Relaxed surfaces of LaAs2Ba2Cl (P-3m1)

Miller indices refer to the conventional cell with roughly a = 4.5 Å, c = 11.2 Å. A slab's termination, or an adsorbate's site, needn't be the most stable one. Unless it was free, the lattice is the bulk crystal's, which may come from another functional.

A (0001) slab (4 As, 4 Ba, 2 Cl and 2 La atoms), relaxed in PBEsol:
12
Lattice="4.5046 0 0 0 7.8023 0 0 0 26.923" pbc="T T F"
Cl 0 0.048 8.215
Ba 2.252 6.607 9.908
Ba 0 2.503 10.033
As 0 5.192 11.728
As 2.252 1.308 11.805
La 2.252 3.945 13.425
La 0 7.759 13.498
As 0 2.593 15.118
As 2.252 6.511 15.195
Ba 2.252 1.398 16.89
Ba 0 5.097 17.015
Cl 2.252 3.853 18.708

A (0001) slab (2 As, 2 Ba, 1 Cl and 1 La atoms), relaxed in PBEsol with the first 2 atoms held:
6
Lattice="4.5046 0 0 -2.2523 3.9011 0 0 0 24.8478" pbc="T T F"
As 2.252 1.3 11.764
La 0 0 13.461
Cl 0 0 8.224
Ba 0 2.601 9.697
As 0 2.601 15.313
Ba 2.252 1.3 16.943

A (01-12) slab (10 As, 10 Ba, 5 Cl and 5 La atoms), relaxed in PBEsol:
30
Lattice="4.5046 0 0 0 13.5866 0 0 0 28.8292" pbc="T T F"
Ba 2.252 7.042 7.898
Cl 0 4.577 8.033
As 0 9.176 8.038
Ba 2.252 1.982 8.126
As 0 13.36 8.231
La 2.252 11.333 8.259
Cl 2.252 6.748 11.094
Ba 0 9.183 11.168
As 2.252 11.4 11.234
As 2.252 2.098 11.294
Ba 0 4.304 11.273
La 0 13.567 11.272
As 0 0.1 14.379
La 2.252 2.24 14.415
Cl 0 9.034 14.415
Ba 2.252 11.486 14.363
As 0 4.381 14.451
Ba 2.252 6.581 14.466
As 2.252 2.382 17.535
Ba 0 0.176 17.556
La 0 4.5 17.557
As 2.252 6.667 17.595
Ba 0 8.884 17.661
Cl 2.252 11.32 17.736
As 0 4.707 20.599
La 2.252 6.734 20.57
Ba 2.252 2.498 20.703
As 0 8.891 20.792
Cl 0 13.49 20.797
Ba 2.252 11.026 20.931

A (01-13) slab (20 As, 20 Ba, 10 Cl and 10 La atoms), relaxed in PBEsol:
60
Lattice="9.0093 0 0 -2.2523 16.1459 0 0 0 29.2375" pbc="T T F"
Cl 0 3.382 8.025
Ba 2.163 1.219 8.518
Ba 6.846 1.22 8.518
As 6.756 15.238 9.104
As 2.253 15.292 9.069
La 0.015 13.305 9.526
La 4.489 13.305 9.525
As 2.248 11.171 9.741
As 6.762 11.178 9.73
Ba -0.003 9.051 9.945
Ba 4.508 9.063 9.964
Cl 2.287 6.726 10.555
Cl 6.723 6.725 10.557
Ba 0 4.254 11.031
Ba 4.504 4.286 11.194
As 2.262 2.087 11.574
As 6.747 2.087 11.575
La 4.504 0.006 12.001
La 6.757 16.134 12.023
As 0.001 14.004 12.417
As 4.504 14.003 12.415
Ba 2.252 11.821 12.802
Ba 6.757 11.822 12.794
Cl -0.001 9.424 13.133
Cl 4.505 9.429 13.146
Ba 2.238 7.081 13.762
Ba 6.772 7.081 13.763
As 0 4.911 14.207
As 4.505 4.923 14.228
La 2.252 2.828 14.619
La 6.757 2.828 14.619
As 0 0.732 15.009
As 4.505 0.744 15.03
Ba 0.015 14.72 15.476
Ba 4.49 14.72 15.474
Cl 2.253 12.377 16.105
Cl 6.756 12.372 16.091
Ba 0 9.98 16.435
Ba 4.505 9.98 16.444
As 2.252 7.797 16.82
As 6.758 7.798 16.822
La 0 5.649 17.237
La 4.505 5.668 17.214
As 2.242 3.569 17.663
As 6.767 3.568 17.663
Ba 0 1.37 18.043
Ba 4.505 1.401 18.207
Cl -0.035 15.076 18.682
Cl 4.539 15.076 18.68
Ba 6.753 12.738 19.273
Ba 2.256 12.751 19.292
As 0.004 10.631 19.497
As 4.5 10.624 19.508
La 2.237 8.497 19.712
La 6.773 8.497 19.712
As 4.506 6.564 20.133
As -0.001 6.51 20.168
Ba 2.342 4.437 20.719
Ba 6.668 4.436 20.719
Cl 4.504 2.273 21.212

A (01-11) slab (16 As, 16 Ba, 8 Cl and 8 La atoms), relaxed in PBEsol:
48
Lattice="9.0093 0 0 -2.2523 11.7873 0 0 0 30.5251" pbc="T T F"
Cl 0.003 5.67 8.125
Ba 2.157 7.807 8.443
Ba 6.852 7.801 8.448
As 4.508 9.705 9.166
As -0.003 9.805 9.178
La 2.266 11.741 9.999
La 6.742 11.748 9.994
As 2.264 1.865 10.495
As 6.745 1.877 10.5
Ba 0.004 4.058 10.802
Ba 4.5 4.022 10.97
Cl 2.276 6.516 11.404
Cl 6.733 6.518 11.415
Ba 4.504 8.842 12.174
Ba 0 8.865 12.201
As 2.253 10.97 12.871
As 6.755 10.972 12.864
La 2.243 1.275 13.468
La 6.765 1.271 13.485
As 0 3.337 14.015
As 4.504 3.332 14.033
Ba 2.242 5.452 14.611
Ba 6.767 5.452 14.61
Cl -0.003 7.831 15.255
Cl 4.508 7.83 15.27
Ba 2.262 10.209 15.914
Ba 6.747 10.209 15.915
As 2.253 0.542 16.492
As 6.757 0.537 16.511
La -0.008 2.603 17.04
La 4.514 2.599 17.057
As 2.251 4.691 17.654
As 6.759 4.689 17.662
Ba 4.505 6.795 18.324
Ba 0.001 6.819 18.351
Cl 2.228 9.144 19.121
Cl 6.781 9.143 19.11
Ba 0.004 11.639 19.555
Ba 4.501 11.603 19.723
As 0.012 1.996 20.025
As 4.492 2.009 20.03
La 2.238 3.919 20.526
La 6.772 3.913 20.531
As 4.508 5.856 21.348
As -0.003 5.955 21.359
Ba 2.348 7.854 22.082
Ba 6.662 7.859 22.077
Cl 4.502 9.99 22.4
